In2S2Se (Imm2)

In2S2Se was modelled from Ga2S2Se (Imm2; itself a constructed crystal) by replacing Ga by In.

How was it computed?
r2SCAN: meta-GGA DFT (VASP), gave the structure
HSE06: hybrid DFT (VASP), at the r2SCAN geometry

Computing times, on virtual CPUs of a shared Intel Xeon server
Method | k-points | One run
r2SCAN (VASP) | 7×7×7 | not given
r2SCAN+D3(BJ) (GPAW) | 7×7×7 | 7.7 min on 2 CPUs
mTASK (VASP) | 7×7×7 | not given
r2SCANh (VASP) | 4×4×4 | not given
HSE06 (VASP) | 4×4×4 | not given
One run is the wall time to compute the 5-atom cell from scratch, at fixed geometry with those k-points, plus any analysis of its bands, orbitals and charges, which differs between methods.

The formation energy's elemental references include the S8 molecule. A mobility here is the drift mobility that phonons alone allow, with no impurities, defects or alloy disorder; a Hall mobility can be 0.6 to 2 times that. It is from the Boltzmann equation at the r2SCAN geometry, with bands fitted to a separate HSE06 run and spin–orbit coupling added. The phonons and couplings are PBEsol's, as the program for them takes no meta-GGA. The phonons are adjusted to match the speeds of sound and zone-centre vibrations of r2SCAN (VASP), and PBEsol's permittivity is lowered by a rule tuned to measured ones. In tests with r2SCAN the mobility was 0.7 to 1.2 times the highest measured one for the purest crystals (Si, Ge, GaAs and InP). Across 33 crystals this ratio was typically 1.3, as it was with PBEsol, and between 0.8 and 5 in four cases out of five. A change of under about 10% can be numerical.

Where are the atoms?
The crystal is orthorhombic (Imm2). Its primitive cell in extended XYZ format, in Å:
5
Lattice="-3.9795 0 0 0 0 -5.649 1.9898 -6.1739 -2.8245" pbc="T T T"
S 0 -4.134 -6.936
S -1.99 -2.04 -4.112
In 0 -1.961 -5.657
In -1.99 -4.213 -2.832
Se 0 0 -1.58

What does the calculation predict?
Band gap (eV): r2SCAN gives 0.66, HSE06 gives 1.21
Formation energy (eV/atom): r2SCAN gives −0.705
Volume per atom (Å³): r2SCAN gives 27.76
Electron mobility at 300 K (mean over directions), in cm²/(V s): r2SCAN gives 210

In r2SCAN the gap is indirect; the valence edge is mainly Se p. LDA in the program GPAW disagrees on the band gap, giving 0.04 eV. mTASK in the program VASP disagrees on the band gap, giving 1.77 eV.

What is known of its stability?
At 0 K, r2SCAN finds no imaginary vibration at the zone centre, though PBEsol in the program Quantum ESPRESSO finds a vibration that is very soft or unstable.